Relaxed structures from a DFT study of one CO2 molecule in hydrogenated amorphous silicon nitride (SiN:H) with 20% H (modelled as Si44N62H26)

They can include metastable forms, forms that only their symmetry keeps from distorting, and reference structures, such as a clean host or a free molecule. Many lattices were held, and may come from another functional. Learned potentials proposed many of the starting structures, and made any amorphous part.

A cell of the film with one added CO2 (1 C, 26 H, 62 N, 2 O and 44 Si atoms), relaxed in r2SCAN+rVV10:
135
Lattice="11.0568 -0.1076 -0.2274 -0.1073 10.9765 0.3192 -0.229 0.3193 11.3428" pbc="T T T"
Si 3.027 9.117 0.366
N 1.809 1.229 0.539
H 2.918 6.767 0.495
N 5.541 1.526 0.776
N 3.559 7.505 0.804
N 4.359 10.073 0.8
N 8.61 0.91 1.044
Si 4.712 3.006 0.976
N 6.069 4.118 1.028
N 8.854 4.018 1.073
H 1.258 4.459 1.208
Si 0.705 10.862 1.231
N 0.746 3.601 1.422
N 1.797 9.549 1.512
Si 6.957 0.975 1.596
Si 1.906 2.369 1.808
Si 10.329 3.932 1.944
H 10.12 8.839 1.883
N 3.391 3.211 2.039
Si 7.434 3.731 2.084
N 10.734 8.062 2.111
N 10.945 0.138 2.162
H 6.585 6.458 2.303
H 5.075 5.25 2.357
N 6.564 10.355 2.355
Si 9.534 1.061 2.529
Si 3.848 7.181 2.525
H 7.312 9.7 2.543
Si 4.909 10.004 2.472
N 10.651 5.38 2.773
Si 1.278 8.603 2.824
N 7.053 2.15 2.853
N 4.28 5.575 2.918
N 9.919 2.696 3.093
N 2.273 7.262 3.127
N 4.461 0.234 3.248
Si 10.137 6.949 3.204
N 4.877 8.419 3.222
N 1.962 1.482 3.296
Si 3.441 4.193 3.485
N 7.834 4.6 3.521
Si 7.229 6.187 3.601
N 8.547 7.31 3.674
Si 0.927 0.204 3.779
N 8.761 0.382 3.949
Si 3.487 1.395 4.056
H 2.247 7.025 4.114
Si 9.107 3.615 4.34
N 1.272 9.519 4.3
H 5.034 11.025 4.328
Si 7.386 1.432 4.436
N 1.948 4.524 4.353
N 4.23 2.994 4.516
Si 0.448 5.35 4.499
Si 5.628 8.249 4.836
N 6.123 6.603 4.928
N 0.234 7.034 4.896
H 1.916 3.781 5.056
N 10.282 4.482 5.254
Si 8.531 7.974 5.275
N 0.306 0.464 5.404
N 8.179 2.624 5.367
N 7.13 9.001 5.391
N 6.155 0.619 5.545
N 9.902 8.979 5.5
Si 9.634 10.687 5.55
N 3.129 0.662 5.579
Si 0.506 8.599 5.626
H 3.602 8.951 5.773
N 4.581 8.838 6.047
Si 4.713 3.716 6.051
H 3.814 4.87 6.112
N 8.405 6.518 6.256
Si 4.578 0.892 6.523
N 6.289 4.358 6.452
Si 6.728 6.06 6.496
Si 9.651 5.375 6.594
Si 7.025 10.271 6.556
Si 1.597 10.99 6.713
Si 7.582 3.288 6.825
N 8.622 10.85 6.92
O 1.468 3.567 7.068
N 1.432 9.179 7.097
N 4.469 2.463 7.242
H 0.836 5.911 7.501
N 8.767 4.275 7.562
N -0.128 6.109 7.739
Si 4.745 9.192 7.75
H 10.062 1.704 7.841
N 7.369 1.938 7.838
H 3.901 5.537 7.838
N 1.626 0.762 7.942
Si 8.804 0.94 7.917
N 6.213 6.79 8.028
N 6.422 9.71 8.057
N 4.04 10.718 8.061
C 1.098 3.345 8.15
H 9.326 3.767 8.242
H 0.715 0.71 8.398
N 3.705 8.034 8.534
H 9.186 8.324 8.533
Si 4.57 6.553 8.649
Si 2.018 8.568 8.746
Si 4.17 2.861 8.914
H 3.135 3.89 9.004
N 9.046 7.425 9
Si 10.511 6.526 9.089
O 0.705 3.194 9.244
Si 2.844 11.194 9.209
Si 6.838 2.249 9.433
Si 7.39 7.121 9.384
N 5.643 3.473 9.591
N 0.899 7.553 9.649
Si 6.988 10.2 9.673
N 3.657 1.448 9.821
N 8.559 11.118 9.778
N 6.255 0.613 10.011
N 2.34 9.78 10.047
N 8.242 2.877 10.202
N 10.151 5.237 10.203
N 7.391 5.627 10.292
N 4.663 6.013 10.268
N 6.871 8.579 10.309
H -0.11 4.738 10.624
Si 5.878 4.887 10.65
H 0.851 7.954 10.589
Si 8.65 4.531 10.713
Si 8.96 1.394 10.769
H 10.388 1.701 10.799
Si 4.805 0.759 10.926
H 1.52 1.96 10.955
H 4.423 6.724 10.973
H 3.767 3.635 11.079
H 6.962 8.442 11.317
H 10.624 10.592 11.292

A cell of the film with one added CO2 (1 C, 26 H, 62 N, 2 O and 44 Si atoms), relaxed in r2SCAN+rVV10:
135
Lattice="11.0568 -0.1076 -0.2274 -0.1073 10.9765 0.3192 -0.229 0.3193 11.3428" pbc="T T T"
Si 3.028 9.102 0.348
N 1.802 1.235 0.549
H 2.9 6.762 0.492
N 5.546 1.515 0.777
N 3.556 7.491 0.795
N 4.354 10.066 0.794
N 8.612 0.909 1.049
Si 4.723 2.998 0.986
N 6.075 4.109 1.029
N 8.859 4.022 1.081
Si 0.709 10.861 1.205
H 1.29 4.475 1.365
N 0.748 3.615 1.474
N 1.782 9.527 1.476
Si 6.96 0.964 1.601
Si 1.906 2.367 1.814
H 10.109 8.804 1.841
N 3.392 3.209 2.036
Si 10.318 3.922 1.976
N 10.969 0.17 2.139
Si 7.439 3.723 2.092
N 10.729 8.045 2.106
H 6.592 6.438 2.309
N 6.57 10.337 2.341
H 5.071 5.244 2.366
Si 9.538 1.055 2.529
Si 3.844 7.174 2.519
H 7.32 9.686 2.535
Si 4.915 9.989 2.463
N 10.648 5.368 2.805
Si 1.273 8.601 2.804
N 7.054 2.139 2.86
N 4.273 5.57 2.924
N 9.912 2.685 3.112
N 2.267 7.259 3.118
N 4.473 0.232 3.223
Si 10.142 6.943 3.216
N 4.878 8.408 3.219
N 1.965 1.505 3.319
Si 3.446 4.183 3.495
N 7.844 4.587 3.535
Si 7.236 6.174 3.609
N 8.551 7.299 3.682
Si 0.936 0.212 3.769
N 8.77 0.366 3.947
Si 3.501 1.386 4.042
H 2.244 7.041 4.11
N 1.264 9.52 4.279
H 5.04 11.018 4.309
Si 7.398 1.417 4.44
Si 9.118 3.605 4.364
N 1.958 4.513 4.392
N 4.252 2.984 4.504
Si 0.455 5.347 4.526
Si 5.63 8.236 4.838
N 6.123 6.588 4.929
N 0.242 7.033 4.9
H 1.898 3.73 5.051
N 10.308 4.46 5.291
Si 8.539 7.958 5.283
N 0.31 0.465 5.393
N 8.188 2.607 5.379
N 7.135 8.98 5.398
N 3.156 0.627 5.547
N 6.17 0.593 5.533
N 9.907 8.969 5.505
Si 0.516 8.605 5.622
Si 9.643 10.678 5.553
H 3.604 8.944 5.775
Si 4.741 3.685 6.046
N 4.582 8.822 6.05
H 3.819 4.819 6.144
N 8.406 6.495 6.261
Si 4.594 0.852 6.499
N 6.305 4.346 6.458
Si 6.722 6.051 6.498
Si 9.657 5.361 6.623
Si 7.035 10.254 6.559
Si 1.608 11.004 6.697
Si 7.597 3.275 6.839
N 8.631 10.835 6.926
N 1.443 9.199 7.078
N 4.518 2.416 7.214
N 8.781 4.256 7.591
H 0.812 5.794 7.621
N 7.382 1.922 7.843
H 3.855 5.538 7.833
N -0.134 6.133 7.764
Si 4.74 9.171 7.757
N 1.685 0.812 7.892
Si 8.818 0.922 7.928
H 10.072 1.694 7.855
N 6.177 6.786 8.018
N 6.424 9.698 8.059
N 4.04 10.703 8.056
H 9.392 3.704 8.191
H 0.818 1.182 8.266
H 9.078 8.311 8.384
N 3.675 8.027 8.536
Si 4.534 6.544 8.645
Si 1.989 8.597 8.737
H 3.128 3.834 8.805
Si 2.946 0.227 8.867
Si 4.177 2.832 8.865
N 8.976 7.455 8.935
Si 10.457 6.605 9.088
O 0.653 3.209 9.224
Si 6.839 2.245 9.43
Si 7.343 7.124 9.38
N 5.63 3.461 9.572
N 0.801 7.681 9.649
Si 6.981 10.194 9.677
N 3.638 1.452 9.833
C 1.223 4.047 9.803
N 8.551 11.112 9.792
N 6.242 0.611 9.996
N 2.344 9.798 10.038
N 8.229 2.884 10.216
N 10.093 5.354 10.257
N 7.36 5.622 10.279
N 4.654 6.005 10.261
N 6.829 8.576 10.315
O 1.804 4.894 10.363
H 0.709 8.161 10.547
Si 5.857 4.873 10.64
Si 8.627 4.547 10.717
Si 8.963 1.399 10.773
H 10.391 1.708 10.801
Si 4.811 0.75 10.924
H 2.119 1.655 11.034
H 4.38 6.697 10.972
H 3.795 3.611 11.079
H -0.196 5.243 11.11
H 6.875 8.432 11.325
H 10.608 10.59 11.284

A cell of the film with one added CO2 (1 C, 26 H, 62 N, 2 O and 44 Si atoms), relaxed in r2SCAN+rVV10:
135
Lattice="10.9457 0.0126 0.1342 0.0137 10.8447 -0.291 0.1327 -0.2902 11.6509" pbc="T T T"
N 7.651 4.155 0.017
Si 2.076 7.419 -0.031
N 9.909 9.194 0.014
Si 4.765 0.764 0.12
N 3.589 6.469 0.199
N 4.499 4.018 0.289
N 9.45 6.43 0.357
N 6.531 6.553 0.449
H 1.961 2.738 0.504
N 0.989 3.095 0.462
Si 6.135 3.343 0.586
Si 7.961 5.65 0.844
H 8.027 0.011 0.993
Si 0.099 1.7 1.025
Si 10.167 7.866 1.106
N 5.056 8.72 1.237
N 1.189 0.339 1.278
N 0.968 7.543 1.276
Si 3.83 5.262 1.414
H 1.791 4.223 1.537
N 4.638 0.594 1.832
Si 5.878 7.34 1.847
H 3.195 2.663 2.005
N 2.396 4.801 2.158
H 9.417 7.985 2.349
Si 4.421 9.915 2.332
H 9.101 2.167 2.397
N 5.838 3.216 2.37
H 7.493 8.812 2.402
N 7.748 5.292 2.537
N 5.033 5.919 2.543
N 10.097 2.048 2.6
Si 4.411 2.154 2.608
N 2.785 9.464 2.641
Si 1.488 10.601 2.558
Si 1.57 8.147 2.787
N 6.968 8.121 2.95
H 8.579 4.992 3.044
N 0.384 9.368 3.056
Si 6.203 4.758 3.175
H 0.065 4.997 3.313
Si 1.53 5.105 3.574
N 1.242 1.105 3.848
N 1.812 6.84 3.882
N 5.206 10.124 3.884
Si 10.474 1.429 4.178
N 3.966 1.853 4.256
H 9.409 7.457 4.281
Si 6.269 8.846 4.344
N 9.313 0.122 4.462
Si 10.364 9.585 4.529
N 1.809 3.782 4.744
H 4.729 7.136 4.683
Si 2.306 2.068 4.843
H 2.024 7.133 4.831
N 6.247 4.681 4.934
Si 5.16 0.833 4.997
N 6.727 1.558 5.011
N 9.664 8.121 5.01
N 5.577 7.481 5.136
H 1.049 3.827 5.434
Si 7.934 0.332 5.528
H 8.882 4.31 5.503
N 7.346 9.544 5.459
Si 6.79 3.193 5.727
O 3.434 5.833 5.726
N 10.669 1.986 5.834
N 0.301 10.003 5.805
N 8.448 3.472 5.87
Si 6.365 6.196 5.956
H 3.116 9.628 5.973
Si 8.435 8.338 6.178
C 3.372 4.871 6.388
N 2.119 1.268 6.457
H 0.229 9.294 6.53
N 4.739 0.822 6.635
N 7.928 6.735 6.564
Si 0.492 0.742 6.695
Si 9.372 2.419 6.827
H 5.372 8.882 6.862
Si 3.253 0.077 6.965
H 9.962 5.234 7.038
N 8.443 0.927 7.074
O 3.323 3.95 7.098
N 6.126 3.187 7.365
N 5.634 5.938 7.486
H 2.691 7.238 7.625
N 8.955 9.058 7.626
Si 8.906 5.904 7.836
N 5.235 8.738 7.858
Si 5.279 1.819 7.96
H 9.903 3.056 8.023
H 1.082 5.381 8.039
Si 9.01 -0.141 8.355
N 10.613 0.52 8.396
Si 6.29 4.634 8.369
N 3.151 6.801 8.425
Si 4.847 7.186 8.434
H 8.6 8.554 8.441
H 7.788 2.407 8.532
N 3.366 -0.134 8.671
N 6.109 0.589 8.819
N 7.953 4.854 8.83
H 10.327 7.538 8.835
Si 5.036 10.137 8.808
Si 2 5.748 9.142
N 9.731 6.757 9.097
N 4.157 2.4 9.185
H 1.565 9.582 9.2
N 8.033 2.321 9.512
Si 2.973 1.256 9.618
N 1.387 1.929 9.584
N 8.372 10.554 9.741
Si 0.259 0.678 9.835
N 5.356 4.745 9.784
N 1.095 10.074 9.957
Si 7.17 0.978 10.097
Si 8.609 3.772 10.107
N 2.43 4.33 10.051
N 5.265 7.391 10.082
Si 4.064 3.746 10.23
N 10.375 4.176 10.252
N 1.093 6.569 10.38
Si 1.003 3.369 10.45
Si 10.412 5.939 10.486
N 5.288 9.946 10.521
Si 5.354 5.991 10.983
H 10.851 8.956 11.02
N 3.278 0.751 11.234
Si 4.669 8.535 11.22
N 2.937 8.69 11.299
Si 2.19 10.247 11.284
Si 9.177 10.353 11.285
N 10.242 0.914 11.432
N 6.251 1.511 11.48

A cell of the film with one added CO2 (1 C, 26 H, 62 N, 2 O and 44 Si atoms), relaxed in r2SCAN+rVV10:
135
Lattice="10.9457 0.0126 0.1342 0.0137 10.8447 -0.291 0.1327 -0.2902 11.6509" pbc="T T T"
N 7.645 4.162 0.008
Si 2.066 7.419 -0.014
N 9.894 9.207 0.028
Si 4.759 0.767 0.096
N 3.571 6.469 0.22
N 4.514 4.027 0.293
N 9.462 6.446 0.373
N 6.527 6.571 0.408
N 0.939 3.101 0.514
H 1.916 2.762 0.565
Si 6.143 3.345 0.578
Si 7.958 5.664 0.824
H 7.974 -0.006 0.982
Si 0.051 1.707 1.048
Si 10.169 7.883 1.128
N 5.045 8.722 1.214
N 1.164 0.366 1.293
N 0.973 7.566 1.308
Si 3.824 5.253 1.42
H 1.766 4.213 1.635
N 4.676 0.605 1.807
Si 5.875 7.344 1.815
H 3.222 2.65 1.978
N 2.421 4.771 2.215
Si 4.448 9.938 2.306
H 9.049 2.116 2.429
N 5.862 3.213 2.36
H 9.434 8.016 2.38
H 7.493 8.805 2.402
N 7.752 5.304 2.516
N 5.048 5.918 2.521
N 10.054 2.078 2.616
Si 4.435 2.152 2.596
N 2.808 9.55 2.614
Si 1.506 10.678 2.583
Si 1.65 8.211 2.781
N 6.954 8.112 2.934
H 8.59 4.995 3.007
N 0.441 9.408 3.1
Si 6.216 4.758 3.153
H 0.228 5.178 3.568
Si 1.714 5.189 3.694
N 2.16 6.924 3.822
N 1.257 1.217 3.851
N 5.216 10.12 3.863
Si 10.472 1.494 4.195
N 3.98 1.838 4.235
H 9.528 7.459 4.338
Si 6.259 8.835 4.332
N 9.314 0.165 4.452
H 4.821 7.039 4.493
Si 10.375 9.646 4.535
H 2.569 7.266 4.689
Si 2.354 2.153 4.871
N 2.074 3.913 4.895
N 6.233 4.69 4.905
Si 5.156 0.819 4.984
N 6.713 1.558 5
N 9.699 8.175 5.04
N 5.533 7.459 5.105
N 7.341 9.545 5.433
Si 7.927 0.345 5.511
H 8.84 4.32 5.477
Si 6.749 3.197 5.705
H 1.506 4.084 5.731
N 10.657 2.081 5.836
N 0.276 10.134 5.794
N 8.399 3.499 5.873
Si 6.355 6.19 5.931
H 3.031 9.679 5.929
O 0.984 6.41 6.177
Si 8.428 8.355 6.169
N 2.121 1.361 6.484
N 7.917 6.752 6.548
H 0.224 9.463 6.548
N 4.718 0.795 6.617
Si 0.48 0.85 6.704
Si 9.337 2.46 6.822
H 5.165 8.854 6.835
C 1.003 7.3 6.926
Si 3.208 0.105 6.952
N 8.43 0.947 7.059
H 9.9 5.197 7.072
N 6.064 3.184 7.334
H 3.218 5.894 7.392
N 5.62 5.923 7.445
N 8.912 9.078 7.63
O 0.992 8.2 7.671
Si 8.863 5.905 7.846
N 5.13 8.708 7.841
Si 5.242 1.809 7.937
H 9.857 3.076 8.032
H 1.036 5.125 8.197
Si 9.001 -0.117 8.342
Si 6.249 4.62 8.347
N 3.183 6.436 8.263
N 10.594 0.556 8.403
Si 4.784 7.132 8.398
H 8.461 8.619 8.423
H 7.764 2.413 8.513
N 3.322 -0.12 8.656
N 6.067 0.582 8.808
N 7.908 4.846 8.817
Si 4.984 10.126 8.788
H 10.145 7.635 8.936
N 4.094 2.425 9.126
N 9.694 6.744 9.116
Si 1.994 5.63 9.197
H 1.492 9.576 9.225
N 8.005 2.324 9.494
Si 2.932 1.267 9.609
N 1.346 1.936 9.615
N 8.354 10.56 9.732
N 5.34 4.724 9.777
Si 0.218 0.69 9.854
N 1.061 10.097 9.984
Si 7.146 0.977 10.073
Si 8.584 3.775 10.094
N 5.152 7.369 10.052
Si 4.057 3.721 10.249
N 2.418 4.277 10.177
N 10.35 4.179 10.271
N 1.115 6.557 10.379
Si 0.967 3.354 10.509
Si 10.41 5.943 10.491
N 5.263 9.938 10.498
Si 5.322 5.977 10.97
H 10.849 8.999 11.052
N 3.268 0.762 11.224
Si 4.633 8.536 11.203
N 2.906 8.699 11.296
Si 2.165 10.267 11.297
Si 9.142 10.356 11.287
N 6.234 1.522 11.45
N 10.195 0.926 11.452

A cell of the film with one added CO2 (1 C, 26 H, 62 N, 2 O and 44 Si atoms), relaxed in r2SCAN+rVV10:
135
Lattice="11.3956 -0.1484 0.1518 -0.1483 11.091 -0.0746 0.1514 -0.0749 10.7624" pbc="T T T"
N 1.522 4.76 0.141
N 7.66 5.659 0.211
Si 8.666 2.431 0.339
Si 3.89 7.001 0.431
N 6.045 10.261 0.44
N 1.578 10.505 0.375
N 5.652 3.943 0.47
N 9.872 1.226 0.574
H 2.576 10.506 0.579
H 3.886 5.569 0.671
Si 11.053 2.426 0.761
N 9.786 3.673 0.9
N 7.279 1.71 1.03
Si 6.665 6.913 0.952
N 0.699 7.43 1.085
Si 7.554 9.75 1.112
Si 0.704 9.263 1.261
Si 8.819 5.007 1.445
N 10.535 9.874 1.351
N 3.299 3.07 1.476
Si 1.72 3.881 1.61
H 3.432 7.71 1.629
N 7.614 8.142 1.694
N 0.729 2.448 1.907
Si 5.992 4.454 2.159
N 9.635 6.288 2.247
H 5.154 0.324 2.264
N 5.772 6.171 2.271
Si -0.028 6.44 2.342
O 3.891 9.803 2.344
N 8.068 10.785 2.442
N 7.708 4.279 2.583
N 0.642 4.862 2.575
Si 7.236 1.19 2.702
N 5.441 1.135 2.819
Si 9.761 10.374 2.829
Si 4.111 2.3 2.88
N 1.238 9.277 2.887
Si 8.682 7.594 2.99
H 1.509 10.226 3.119
Si 0.957 1.611 3.337
N 5.015 3.714 3.44
C 3.979 9.94 3.499
N 2.724 1.482 3.594
N 9.753 8.815 3.591
N 11.214 0.177 3.742
H 5.26 8.278 3.704
Si 5.842 6.95 3.846
N 0.174 7.049 3.914
Si -0.008 8.707 3.945
N 7.916 2.051 4.083
Si 0.154 4.207 4.122
Si 8.202 3.818 4.187
N 7.536 7.149 4.207
H 2.941 1.124 4.529
N 0.425 2.599 4.624
O 4.083 10.103 4.651
N 9.842 4.384 4.794
Si 5.292 4.374 5.024
N 1.459 4.934 5.016
N 4.885 6.108 5.085
H 7.877 6.736 5.072
N 7.002 4.409 5.308
Si 1.028 6.529 5.279
N 9.294 0.028 5.43
Si 10.848 10.902 5.358
N 0.205 9.466 5.47
H 6.793 10.234 5.529
Si 8.023 1.213 5.617
N 2.342 7.561 5.587
H 1.837 4.473 5.842
H 8.76 10.377 5.937
N 6.895 0.003 6.152
Si 0.557 2.435 6.319
H 4.995 2.469 6.339
N 4.631 3.428 6.333
Si 3.781 6.795 6.273
Si 1.71 9.041 6.316
H 2.55 10.23 6.316
Si 10.165 4.924 6.479
N 0.186 0.775 6.675
N 11.217 6.335 6.694
H 1.958 2.616 6.792
N 7.839 2.458 6.886
H 4.299 -0.013 6.955
Si 7.36 4.143 6.982
H 9.654 9.133 7.102
N 11.001 3.549 7.167
N 8.705 5.17 7.316
N 3.498 5.489 7.403
N 4.163 8.073 7.381
H 5.143 8.282 7.593
N 4.846 0.378 7.722
N 9.264 9.849 7.718
Si 6.276 10.877 7.712
Si 4.496 4.181 7.912
H 8.557 6.019 7.856
H 2.379 1.152 8.002
H 11.444 3.887 8.027
Si 0.106 7.379 8.006
N 1.491 8.463 7.952
Si 10.553 0.046 8.137
H 3.108 5.92 8.248
H 10.272 2.271 8.301
H 1.499 4.219 8.351
N 6.216 4.441 8.358
H 10.335 8.028 8.437
Si 8.152 1.96 8.496
N 6.537 9.311 8.516
N 9.729 1.434 8.551
Si 3.064 8.362 8.72
N 2.492 0.489 8.763
H 8.393 7.644 8.936
Si 8.235 9.116 8.892
N 7.107 0.764 9.04
Si 4.063 0.2 9.218
N 3.686 3.471 9.319
N 0.244 6.28 9.288
N 11.19 10.597 9.476
Si 1.958 3.595 9.575
N 3.977 9.597 9.606
N 8.145 3.152 9.707
H 10.764 5.684 9.715
N 2.854 7.114 9.914
Si 1.332 0.451 9.955
Si 6.961 4.351 10
Si 5.573 9.096 9.994
N 0.998 2.217 10.081
N 8.643 9.814 10.405
N 4.812 1.219 10.453
Si 1.396 6.386 10.519
N 5.615 7.495 10.644
Si 6.463 0.736 10.67
Si 4.435 2.898 10.793
Si 10.084 10.604 10.766

A cell of the film with one added CO2 (1 C, 26 H, 62 N, 2 O and 44 Si atoms), relaxed in r2SCAN+rVV10:
135
Lattice="11.3956 -0.1484 0.1518 -0.1483 11.091 -0.0746 0.1514 -0.0749 10.7624" pbc="T T T"
N 1.54 4.752 0.127
N 7.654 5.656 0.21
N 1.576 10.492 0.339
Si 8.615 2.43 0.386
Si 3.835 7.286 0.416
N 5.6 3.998 0.464
N 6.019 10.235 0.455
H 2.577 10.485 0.531
N 9.826 1.221 0.562
Si 11.026 2.414 0.744
N 9.771 3.663 0.897
Si 6.652 6.901 0.962
N 7.214 1.719 1.087
H 3.641 6.031 1.132
N 0.742 7.427 1.07
H 3.514 8.52 1.149
Si 7.538 9.725 1.115
Si 0.689 9.26 1.215
N 10.528 9.877 1.329
Si 8.818 5.006 1.438
N 3.288 3.055 1.485
Si 1.716 3.868 1.6
N 7.616 8.124 1.705
N 0.707 2.441 1.889
Si 5.978 4.462 2.162
N 9.663 6.285 2.217
N 5.804 6.178 2.309
Si -0.003 6.435 2.329
N 8.055 10.765 2.438
N 7.708 4.267 2.572
N 0.649 4.854 2.568
Si 7.189 1.138 2.738
N 1.209 9.303 2.848
Si 9.75 10.37 2.81
H 5.033 0.086 2.858
N 5.399 1.038 2.936
Si 4.1 2.24 2.884
Si 8.704 7.571 2.981
O 3.18 7.374 3.14
H 1.52 10.24 3.075
Si 0.947 1.594 3.315
N 5.015 3.678 3.424
C 3.274 8.512 3.404
N 2.703 1.406 3.547
N 9.755 8.815 3.572
N 11.19 0.174 3.728
O 3.648 9.585 3.728
H 5.481 8.33 3.827
Si 5.921 6.939 3.896
N 0.194 7.062 3.899
Si -0.021 8.715 3.932
N 7.904 2.027 4.089
Si 0.15 4.197 4.111
Si 8.196 3.793 4.173
N 7.627 7.069 4.228
H 2.953 0.846 4.366
N 0.438 2.591 4.606
N 9.839 4.372 4.783
Si 5.292 4.348 5.014
N 1.434 4.933 5.021
H 8.003 6.604 5.05
N 4.919 6.089 5.108
N 7.002 4.379 5.301
Si 1.003 6.525 5.288
Si 10.838 10.91 5.347
N 9.286 0.027 5.444
N 0.215 9.476 5.45
Si 8.005 1.201 5.629
N 2.316 7.532 5.65
H 6.856 10.187 5.57
H 1.824 4.471 5.841
H 8.774 10.386 5.979
N 6.887 -0.028 6.155
H 2.644 10.183 6.17
Si 0.568 2.43 6.302
H 4.968 2.448 6.334
N 4.625 3.414 6.328
Si 3.789 6.767 6.277
Si 1.717 9.052 6.295
Si 10.155 4.913 6.471
N 0.189 0.774 6.665
N 11.184 6.346 6.691
H 1.964 2.617 6.782
H 4.314 0.043 6.945
N 7.8 2.433 6.907
Si 7.344 4.122 6.979
H 9.667 9.122 7.104
N 10.998 3.537 7.15
N 8.697 5.141 7.317
N 4.175 8.07 7.347
N 3.493 5.474 7.407
H 5.154 8.269 7.573
N 4.86 0.418 7.721
N 9.267 9.84 7.711
Si 6.277 10.877 7.722
H 8.539 6.004 7.832
Si 4.49 4.166 7.907
N 1.484 8.521 7.941
H 2.375 1.15 7.981
H 11.427 3.862 8.022
Si 0.112 7.399 7.999
Si 10.541 0.056 8.124
H 10.221 2.279 8.199
H 1.484 4.208 8.342
H 3.114 5.912 8.253
N 6.206 4.436 8.354
N 9.711 1.442 8.521
Si 8.124 1.945 8.524
H 10.347 8.043 8.464
N 6.545 9.3 8.495
N 2.486 0.482 8.739
Si 3.069 8.382 8.671
H 8.396 7.627 8.909
Si 8.239 9.099 8.879
N 7.097 0.739 9.082
Si 4.061 0.215 9.206
N 3.673 3.453 9.308
N 0.276 6.288 9.27
N 11.17 10.605 9.466
Si 1.948 3.581 9.562
N 3.997 9.602 9.556
N 8.099 3.131 9.741
H 10.8 5.675 9.682
Si 1.321 0.449 9.931
N 2.863 7.12 9.854
Si 6.939 4.36 10.001
Si 5.594 9.093 9.967
N 0.98 2.208 10.067
N 8.627 9.787 10.402
N 4.789 1.221 10.462
Si 1.431 6.374 10.499
N 5.631 7.482 10.617
Si 6.425 0.721 10.713
Si 10.057 10.603 10.749
Si 4.413 2.906 10.798

A cell of the film with one added CO2 (1 C, 26 H, 62 N, 2 O and 44 Si atoms), relaxed in r2SCAN+rVV10:
135
Lattice="11.3956 -0.1484 0.1518 -0.1483 11.091 -0.0746 0.1514 -0.0749 10.7624" pbc="T T T"
N 1.524 4.777 0.124
N 7.64 5.657 0.192
Si 8.628 2.437 0.387
N 1.609 10.523 0.382
N 5.601 3.974 0.453
Si 3.821 7.231 0.48
N 6.003 10.251 0.467
N 9.845 1.245 0.602
H 2.611 10.516 0.568
Si 11.035 2.443 0.753
N 9.767 3.682 0.908
Si 6.629 6.909 0.916
H 3.598 5.902 1.046
N 7.227 1.722 1.087
N 0.722 7.438 1.093
Si 7.523 9.754 1.127
Si 0.73 9.286 1.271
Si 8.8 5.013 1.436
N 10.56 9.894 1.358
N 3.287 3.059 1.477
H 3.51 8.276 1.483
Si 1.713 3.881 1.594
N 7.592 8.135 1.655
N 0.716 2.445 1.895
Si 5.961 4.455 2.139
N 5.707 6.169 2.213
N 9.631 6.29 2.22
Si -0.03 6.44 2.331
N 0.624 4.856 2.549
N 8.047 10.76 2.466
N 7.687 4.287 2.579
H 5.048 0.087 2.73
Si 7.193 1.136 2.737
Si 9.753 10.362 2.832
N 5.398 1.028 2.923
Si 4.1 2.235 2.873
Si 8.664 7.583 2.942
N 1.267 9.269 2.89
H 1.659 10.163 3.164
Si 0.949 1.575 3.309
N 5.03 3.661 3.414
N 2.712 1.388 3.54
N 9.747 8.793 3.559
N 11.191 0.164 3.747
H 5.182 8.333 3.686
Si 5.756 6.971 3.765
N 0.161 7.038 3.908
Si -0.008 8.7 3.929
N 7.9 2.02 4.092
Si 0.163 4.182 4.095
N 7.473 7.069 4.093
Si 8.199 3.775 4.171
H 2.95 0.908 4.412
N 0.455 2.579 4.598
H 7.75 6.268 4.662
N 9.843 4.352 4.785
Si 5.294 4.361 4.992
N 1.482 4.912 4.964
N 4.838 6.078 4.997
N 7.019 4.403 5.306
Si 1.042 6.502 5.251
N 9.286 -0.006 5.444
Si 10.842 10.885 5.366
N 2.354 7.535 5.544
N 0.213 9.457 5.453
Si 8.01 1.174 5.627
H 6.833 10.17 5.568
H 1.858 4.453 5.792
H 8.765 10.346 5.963
H 2.672 10.174 6.068
N 6.878 -0.044 6.152
Si 3.793 6.786 6.234
Si 1.75 9.035 6.233
Si 0.607 2.411 6.288
H 4.984 2.463 6.314
N 4.636 3.427 6.31
O 8.846 7.808 6.278
Si 10.204 4.88 6.467
C 7.782 7.407 6.55
N 0.194 0.773 6.672
N 11.277 6.275 6.695
H 2.011 2.584 6.758
N 7.805 2.402 6.898
O 6.723 7.043 6.875
H 4.327 0.045 6.951
Si 7.362 4.096 6.98
N 11.071 3.527 7.14
H 9.652 9.249 7.185
N 8.741 5.08 7.324
N 4.156 8.095 7.33
N 3.537 5.501 7.395
H 5.135 8.268 7.564
N 4.868 0.429 7.726
Si 6.287 10.891 7.733
H 0.153 4.038 7.818
N 9.267 9.966 7.797
Si 4.504 4.171 7.895
N 1.513 8.511 7.885
H 2.377 1.18 8.006
Si 0.129 7.41 7.954
Si 10.573 0.126 8.174
H 10.266 2.37 8.247
H 8.776 5.576 8.212
H 3.177 5.947 8.245
H 1.51 4.266 8.343
H 10.349 8.063 8.327
N 6.219 4.399 8.35
Si 8.158 1.957 8.525
N 6.558 9.34 8.54
N 9.766 1.526 8.568
Si 3.067 8.389 8.672
N 2.491 0.498 8.751
Si 8.256 9.192 8.948
H 8.453 7.726 9.007
N 7.117 0.763 9.082
Si 4.064 0.221 9.206
N 3.673 3.47 9.299
N 0.237 6.364 9.291
N 11.196 10.639 9.507
Si 1.95 3.615 9.562
N 3.986 9.613 9.565
N 8.113 3.145 9.743
H 10.734 5.848 9.758
N 2.845 7.17 9.899
Si 1.35 0.474 9.968
Si 6.928 4.343 9.998
Si 5.575 9.104 9.979
N 0.996 2.237 10.076
N 4.796 1.228 10.457
Si 1.407 6.411 10.511
N 8.629 9.88 10.458
N 5.586 7.493 10.611
Si 6.434 0.733 10.708
Si 4.407 2.904 10.784
Si 10.09 10.634 10.795
